Relaxed surfaces of AlInP2 (P41212)

Miller indices refer to the conventional cell with roughly a = 6.9 Å, c = 8.0 Å. A slab's termination, or an adsorbate's site, needn't be the most stable one. Unless it was free, the lattice is the bulk crystal's, which may come from another functional.

A (100) slab (8 Al, 8 In and 16 P atoms), relaxed in r2SCAN+rVV10:
32
Lattice="6.8815 0 0 0 8.0621 0 0 0 25.7545" pbc="T T F"
P 4.934 2.113 7.028
P 4.708 5.937 7.202
In 2.606 2.058 7.773
Al 2.545 6.005 7.847
P 1.191 4.126 8.032
Al 5.612 4.025 8.218
P 1.369 7.97 8.246
In 5.607 8.058 8.233
Al 1.208 0.002 10.639
P 5.518 3.934 10.633
In 1.181 4.033 10.656
P 5.729 0.101 10.838
P 2.303 1.914 11.463
Al 4.686 2.015 11.694
In 4.681 6.049 11.711
P 2.103 6.154 11.675
In 2.201 2.018 14.044
P 4.778 2.123 14.08
Al 2.195 6.046 14.061
P 4.578 5.945 14.291
P 1.153 4.132 14.917
In 5.701 0.002 15.098
Al 5.674 4.033 15.115
P 1.363 7.965 15.122
P 5.512 3.939 17.508
In 1.275 4.027 17.522
Al 1.269 8.056 17.536
P 5.691 0.095 17.723
Al 4.336 1.974 17.908
In 4.275 6.089 17.982
P 2.174 1.906 18.553
P 1.947 6.144 18.727

A (201) slab (16 Al, 16 In and 32 P atoms), relaxed in r2SCAN+rVV10 with the first 24 atoms held:
64
Lattice="6.8815 0 0 0 17.5313 0 0 0 26.3589" pbc="T T F"
Al 1.208 4.24 11.126
In 4.652 1.985 11.274
P 5.707 4.279 11.311
P 2.077 2.07 11.351
In 2.229 14.858 11.92
P 4.804 14.972 11.929
P 1.363 12.49 12.057
In 5.67 12.605 12.065
P 5.518 7.861 12.634
P 2.267 5.652 12.674
In 1.212 7.946 12.712
Al 4.649 5.691 12.86
Al 2.233 1.035 13.499
P 4.615 0.874 13.6
P 1.174 16.471 13.55
Al 5.674 16.311 13.651
Al 1.208 11.655 14.29
In 4.652 9.4 14.438
P 2.077 9.485 14.516
P 5.707 11.694 14.476
In 2.229 4.741 15.085
P 4.804 4.856 15.093
P 1.363 2.374 15.221
In 5.67 2.488 15.23
P 1.245 1.553 7.136
P 4.629 3.721 7.097
Al 5.933 1.96 7.731
Al 2.452 3.388 7.761
P 5.753 14.545 7.927
P 1.983 12.009 8.088
In 4.396 12.554 8.45
P 4.889 7.65 8.542
Al 1.031 14.032 8.561
P 1.361 5.112 8.889
In 5.604 5.254 8.889
In 2.562 7.296 9.233
P 5.528 0.446 9.491
In 1.249 0.523 9.491
P 2.298 15.748 9.482
Al 4.713 15.761 9.651
Al 2.228 11.149 10.293
Al 5.66 8.807 10.421
P 1.178 9.036 10.377
P 4.631 10.96 10.44
P 2.239 13.104 15.827
P 5.512 15.285 15.798
In 1.213 15.447 15.939
Al 4.639 13.103 16.066
P 1.164 6.363 16.701
Al 2.204 8.49 16.716
P 4.606 8.318 16.784
Al 5.644 6.201 16.865
In 4.34 17.034 17.161
Al 1.3 1.459 17.463
P 5.723 1.538 17.68
In 5.917 10.198 17.853
In 2.541 11.692 17.942
P 2.009 16.795 17.896
P 4.901 12.419 18.331
Al 4.44 3.281 18.552
P 1.348 9.633 18.591
In 0.934 4.742 18.673
P 5.408 5.293 19.048
P 2.288 2.758 19.181

A (302) slab (24 Al, 24 In and 48 P atoms), relaxed in r2SCAN+rVV10:
96
Lattice="6.8815 0 0 0 27.828 0 0 0 24.7919" pbc="T T F"
P 2.235 0.554 7.07
P 1.208 21.591 7.133
P 5.532 2.983 7.18
P 1.473 7.335 7.252
P 4.789 10.146 7.274
P 1.967 14.471 7.306
P 4.578 23.751 7.302
P 5.746 17.029 7.402
In 6.001 8.041 7.708
In 4.374 15.004 7.721
Al 4.374 1.089 7.757
Al 5.895 21.933 7.769
In 0.986 2.519 7.937
In 2.486 9.493 7.98
Al 1.015 16.43 8.008
Al 2.398 23.354 7.968
P 2.282 18.023 9.129
Al 4.702 18.05 9.247
In 5.637 24.992 9.237
In 4.646 4.122 9.266
Al 5.654 11.082 9.258
P 1.179 11.233 9.269
P 1.357 24.91 9.35
Al 1.194 6.396 9.424
Al 2.226 13.344 9.385
In 1.212 20.308 9.367
P 5.489 20.276 9.39
In 2.259 27.278 9.395
P 2.068 4.206 9.485
P 4.633 13.2 9.523
P 4.856 27.4 9.501
P 5.675 6.412 9.662
P 1.205 0.863 11.248
P 2.238 7.636 11.157
P 5.463 9.846 11.327
P 1.392 14.49 11.288
In 5.692 14.606 11.347
Al 5.697 0.7 11.387
Al 4.627 7.644 11.371
P 4.861 16.999 11.406
P 2.044 21.633 11.388
In 4.629 21.588 11.378
P 4.666 2.806 11.521
Al 2.283 2.953 11.508
In 1.147 9.913 11.497
In 2.293 16.865 11.465
Al 1.155 23.822 11.475
P 5.651 23.885 11.59
P 2.21 25.014 13.201
In 5.734 4.206 13.326
In 4.588 11.158 13.295
Al 5.723 18.118 13.284
P 1.225 18.265 13.271
Al 4.595 25.077 13.317
P 1.42 4.073 13.386
In 2.251 6.466 13.445
Al 1.186 13.427 13.421
Al 2.257 20.371 13.405
In 1.188 27.311 13.414
P 5.485 27.266 13.404
P 4.833 6.581 13.504
P 2.022 11.225 13.465
P 4.646 20.208 13.544
P 5.678 13.435 13.635
P 2.234 14.659 15.13
P 1.192 7.871 15.269
P 5.508 16.865 15.307
P 1.415 21.499 15.291
P 2.049 0.795 15.402
In 4.653 0.763 15.425
Al 5.667 7.727 15.407
Al 4.635 14.675 15.368
In 5.699 21.621 15.397
P 4.797 23.989 15.442
Al 1.261 3.021 15.545
P 4.619 9.838 15.523
Al 2.214 9.989 15.534
In 1.206 16.949 15.526
In 2.197 23.907 15.555
P 5.722 3.048 15.662
Al 4.456 4.641 16.784
In 5.926 11.579 16.812
Al 5.839 25.545 16.824
In 4.426 18.553 16.855
Al 0.933 19.982 17.035
Al 2.454 26.966 17.023
In 0.933 6.067 17.071
In 2.56 13.03 17.084
P 2.306 4.042 17.39
P 5.408 6.6 17.486
P 1.349 10.926 17.518
P 4.914 13.736 17.539
P 1.137 25.148 17.49
P 2.091 18.088 17.611
P 5.676 20.517 17.722
P 4.649 27.308 17.659

A (101) slab (8 Al, 8 In and 16 P atoms), relaxed in r2SCAN+rVV10 with the first 12 atoms held:
32
Lattice="6.8815 0 0 0 10.5996 0 0 0 24.0763" pbc="T T F"
P 4.615 7.53 10.409
Al 2.233 7.713 10.361
P 2.267 1.766 10.952
Al 4.649 1.748 11.14
P 5.518 3.886 11.573
In 1.212 3.944 11.672
P 1.363 8.476 12.404
In 5.67 8.583 12.446
In 2.229 0.177 12.981
P 4.804 0.284 13.023
In 4.652 4.816 13.755
P 2.077 4.875 13.854
P 1.538 2.203 7.085
In 6.086 2.872 7.635
P 4.826 4.989 7.636
In 2.527 4.198 8.2
P 1.906 9.173 8.487
In 4.297 9.524 8.852
Al 1.298 0.777 9.001
P 5.756 0.889 9.234
Al 5.669 5.497 9.78
P 1.195 5.678 9.767
Al 1.246 7.038 14.335
P 5.708 7.004 14.497
P 1.129 1.227 15.035
Al 5.565 1.154 15.116
Al 2.572 3.025 15.199
P 4.743 3.228 15.784
Al 4.428 8.378 15.867
P 2.281 7.672 16.349
In 0.872 9.688 16.434
P 5.362 10.183 16.916
